Relaxed surfaces of AsTe7Pt8 (R3m)

Miller indices refer to the conventional cell with roughly a = 7.9 Å, c = 20.9 Å. A slab's termination, or an adsorbate's site, needn't be the most stable one. Unless it was free, the lattice is the bulk crystal's, which may come from another functional.

A (0001) slab (2 As, 16 Pt and 14 Te atoms), relaxed in r2SCAN with the first 20 atoms held:
32
Lattice="7.9008 0 0 -3.9504 6.8423 0 0 0 25.1957" pbc="T T F"
Te 0 0 5.899
Te 3.95 0.003 5.92
Te 1.978 3.42 5.92
Te 5.923 3.42 5.92
Pt 1.966 1.135 7.178
Pt 5.935 1.135 7.178
Pt 0 4.562 7.157
Pt 3.95 4.572 7.178
Pt 0 2.259 8.693
Pt 3.95 2.281 8.67
Pt -1.994 5.713 8.693
Pt 1.994 5.713 8.693
As 0 0 9.56
Te -1.973 3.422 9.93
Te 1.973 3.422 9.93
Te 0 6.84 9.93
Te 1.963 1.133 12.804
Te 5.938 1.133 12.804
Te 0 4.562 12.765
Te 3.95 4.575 12.804
Pt 3.95 2.281 14.038
Pt 0 2.297 14.084
Pt -1.961 5.694 14.084
Pt 1.961 5.694 14.084
Pt 0 0 15.575
Pt 3.95 0.028 15.604
Pt 1.999 3.407 15.604
Pt 5.901 3.407 15.604
As 0 4.562 16.204
Te 1.964 1.134 16.866
Te 5.937 1.134 16.866
Te 3.95 4.574 16.866

A (0001) slab (2 As, 16 Pt and 14 Te atoms), relaxed in r2SCAN with the first 20 atoms held:
32
Lattice="7.9008 0 0 -3.9504 6.8423 0 0 0 25.1957" pbc="T T F"
Te 1.964 1.134 5.845
Te 5.937 1.134 5.845
Te 3.95 4.574 5.845
As 0 4.562 6.491
Pt 0 0 7.136
Pt 3.95 0.023 7.106
Pt 1.995 3.41 7.106
Pt 5.906 3.41 7.106
Pt 0 2.294 8.636
Pt -1.964 5.696 8.636
Pt 1.964 5.696 8.636
Pt 3.95 2.281 8.661
Te 1.963 1.133 9.891
Te 5.938 1.133 9.891
Te 0 4.562 9.93
Te 3.95 4.575 9.891
Te -1.973 3.422 12.765
Te 1.973 3.422 12.765
Te 0 6.84 12.765
As 0 0 13.136
Pt 0 2.257 14.01
Pt 3.95 2.281 14.034
Pt -1.996 5.714 14.01
Pt 1.996 5.714 14.01
Pt 1.966 1.135 15.523
Pt 5.935 1.135 15.523
Pt 0 4.562 15.545
Pt 3.95 4.572 15.523
Te 0 0 16.802
Te 3.95 0.003 16.781
Te 1.978 3.42 16.781
Te 5.923 3.42 16.781

A (0001) slab with H added as an adsorbate (2 As, 1 H, 16 Pt and 14 Te atoms), relaxed in r2SCAN with the first 20 atoms held:
33
Lattice="7.9008 0 0 -3.9504 6.8423 0 0 0 25.1957" pbc="T T F"
Te 0 0 5.899
Te 3.95 0.003 5.92
Te 1.978 3.42 5.92
Te 5.923 3.42 5.92
Pt 1.966 1.135 7.178
Pt 5.935 1.135 7.178
Pt 0 4.562 7.157
Pt 3.95 4.572 7.178
Pt 0 2.259 8.693
Pt 3.95 2.281 8.67
Pt -1.994 5.713 8.693
Pt 1.994 5.713 8.693
As 0 0 9.56
Te -1.973 3.422 9.93
Te 1.973 3.422 9.93
Te 0 6.84 9.93
Te 1.963 1.133 12.804
Te 5.938 1.133 12.804
Te 0 4.562 12.765
Te 3.95 4.575 12.804
Pt 3.95 2.281 14.046
Pt 0 2.282 14.053
Pt -1.974 5.702 14.053
Pt 1.974 5.702 14.053
Pt 0 0 15.55
Pt -1.965 3.427 15.561
Pt 1.965 3.427 15.561
Pt 0 6.831 15.561
As 0 4.562 16.437
Te 1.973 1.14 16.817
Te 5.928 1.14 16.817
Te 3.95 4.564 16.816
H 0 4.564 17.963

A (0001) slab with H added as an adsorbate (2 As, 1 H, 16 Pt and 14 Te atoms), relaxed in r2SCAN with the first 20 atoms held:
33
Lattice="7.9008 0 0 -3.9504 6.8423 0 0 0 25.1957" pbc="T T F"
Te 0 0 5.899
Te 3.95 0.003 5.92
Te 1.978 3.42 5.92
Te 5.923 3.42 5.92
Pt 1.966 1.135 7.178
Pt 5.935 1.135 7.178
Pt 0 4.562 7.157
Pt 3.95 4.572 7.178
Pt 0 2.259 8.693
Pt 3.95 2.281 8.67
Pt -1.994 5.713 8.693
Pt 1.994 5.713 8.693
As 0 0 9.56
Te -1.973 3.422 9.93
Te 1.973 3.422 9.93
Te 0 6.84 9.93
Te 1.963 1.133 12.804
Te 5.938 1.133 12.804
Te 0 4.562 12.765
Te 3.95 4.575 12.804
Pt 3.95 2.274 14.034
Pt 0 2.345 14.059
Pt -1.971 5.683 14.108
Pt 1.971 5.683 14.108
H 0 1.592 15.539
Pt 3.95 0.016 15.612
Pt 2.008 3.38 15.622
Pt 5.893 3.38 15.622
Pt 3.95 6.769 15.701
As 0 4.544 16.21
Te 3.95 4.503 16.94
Te 2.042 1.094 16.985
Te 5.859 1.094 16.985

A (0001) slab with CO added as an adsorbate (2 As, 1 C, 1 O, 16 Pt and 14 Te atoms), relaxed in r2SCAN with the first 20 atoms held:
34
Lattice="7.9008 0 0 -3.9504 6.8423 0 0 0 25.1957" pbc="T T F"
Te 0 0 5.899
Te 3.95 0.003 5.92
Te 1.978 3.42 5.92
Te 5.923 3.42 5.92
Pt 1.966 1.135 7.178
Pt 5.935 1.135 7.178
Pt 0 4.562 7.157
Pt 3.95 4.572 7.178
Pt 0 2.259 8.693
Pt 3.95 2.281 8.67
Pt -1.994 5.713 8.693
Pt 1.994 5.713 8.693
As 0 0 9.56
Te -1.973 3.422 9.93
Te 1.973 3.422 9.93
Te 0 6.84 9.93
Te 1.963 1.133 12.804
Te 5.938 1.133 12.804
Te 0 4.562 12.765
Te 3.95 4.575 12.804
Pt 3.95 2.28 14.025
Pt 0.001 2.297 14.08
Pt -1.961 5.695 14.08
Pt 1.961 5.694 14.081
Pt 0 0.002 15.574
Pt 3.951 0.031 15.6
Pt 2.002 3.407 15.598
Pt 5.899 3.405 15.592
As -0.002 4.56 16.203
Te 1.962 1.135 16.87
Te 5.939 1.137 16.869
Te 3.954 4.577 16.866
C 0.301 4.427 19.469
O 1.078 5.134 19.88

A (0001) slab with CO added as an adsorbate (2 As, 1 C, 1 O, 16 Pt and 14 Te atoms), relaxed in r2SCAN with the first 20 atoms held:
34
Lattice="7.9008 0 0 -3.9504 6.8423 0 0 0 25.1957" pbc="T T F"
Te 1.964 1.134 5.845
Te 5.937 1.134 5.845
Te 3.95 4.574 5.845
As 0 4.562 6.491
Pt 0 0 7.136
Pt 3.95 0.023 7.106
Pt 1.995 3.41 7.106
Pt 5.906 3.41 7.106
Pt 0 2.294 8.636
Pt -1.964 5.696 8.636
Pt 1.964 5.696 8.636
Pt 3.95 2.281 8.661
Te 1.963 1.133 9.891
Te 5.938 1.133 9.891
Te 0 4.562 9.93
Te 3.95 4.575 9.891
Te -1.973 3.422 12.765
Te 1.973 3.422 12.765
Te 0 6.84 12.765
As 0 0 13.136
Pt 0 2.258 14.011
Pt 3.95 2.28 14.032
Pt -1.995 5.713 14.011
Pt 1.995 5.713 14.011
Pt 1.964 1.132 15.525
Pt 5.936 1.132 15.525
Pt 0 4.565 15.53
Pt 3.95 4.573 15.527
Te 3.95 0 16.778
Te -1.972 3.421 16.771
Te 1.972 3.421 16.771
Te 3.95 6.841 16.817
C 3.95 3.149 19.824
O 3.95 4.11 20.414

A (0001) slab (2 As, 16 Pt and 14 Te atoms), relaxed in HSE06+D4 with the first 20 atoms held:
32
Lattice="7.9008 0 0 -3.9504 6.8423 0 0 0 25.1957" pbc="T T F"
Te 0 0 5.899
Te 3.95 0.003 5.92
Te 1.978 3.42 5.92
Te 5.923 3.42 5.92
Pt 1.966 1.135 7.178
Pt 5.935 1.135 7.178
Pt 0 4.562 7.157
Pt 3.95 4.572 7.178
Pt 0 2.259 8.693
Pt 3.95 2.281 8.67
Pt -1.994 5.713 8.693
Pt 1.994 5.713 8.693
As 0 0 9.56
Te -1.973 3.422 9.93
Te 1.973 3.422 9.93
Te 0 6.84 9.93
Te 1.963 1.133 12.804
Te 5.938 1.133 12.804
Te 0 4.562 12.765
Te 3.95 4.575 12.804
Pt 0 2.301 14.028
Pt 3.95 2.281 13.998
Pt -1.958 5.692 14.028
Pt 1.958 5.692 14.028
Pt 0 0 15.464
Pt 3.95 0.035 15.502
Pt 2.006 3.404 15.502
Pt 5.895 3.404 15.502
As 0 4.562 15.987
Te 1.965 1.134 16.726
Te 5.936 1.134 16.726
Te 3.95 4.574 16.726

A (0001) slab with H added as an adsorbate (2 As, 1 H, 16 Pt and 14 Te atoms), relaxed in HSE06+D4 with the first 20 atoms held:
33
Lattice="7.9008 0 0 -3.9504 6.8423 0 0 0 25.1957" pbc="T T F"
Te 0 0 5.899
Te 3.95 0.003 5.92
Te 1.978 3.42 5.92
Te 5.923 3.42 5.92
Pt 1.966 1.135 7.178
Pt 5.935 1.135 7.178
Pt 0 4.562 7.157
Pt 3.95 4.572 7.178
Pt 0 2.259 8.693
Pt 3.95 2.281 8.67
Pt -1.994 5.713 8.693
Pt 1.994 5.713 8.693
As 0 0 9.56
Te -1.973 3.422 9.93
Te 1.973 3.422 9.93
Te 0 6.84 9.93
Te 1.963 1.133 12.804
Te 5.938 1.133 12.804
Te 0 4.562 12.765
Te 3.95 4.575 12.804
Pt 0 2.287 13.997
Pt 3.95 2.281 14.02
Pt -1.97 5.699 13.997
Pt 1.97 5.699 13.997
Pt 0 0 15.446
Pt -1.956 3.432 15.46
Pt 1.956 3.432 15.46
Pt 0 6.82 15.46
As 0 4.562 16.317
Te 1.978 1.142 16.664
Te 5.922 1.142 16.664
Te 3.95 4.558 16.664
H 0 4.562 17.842
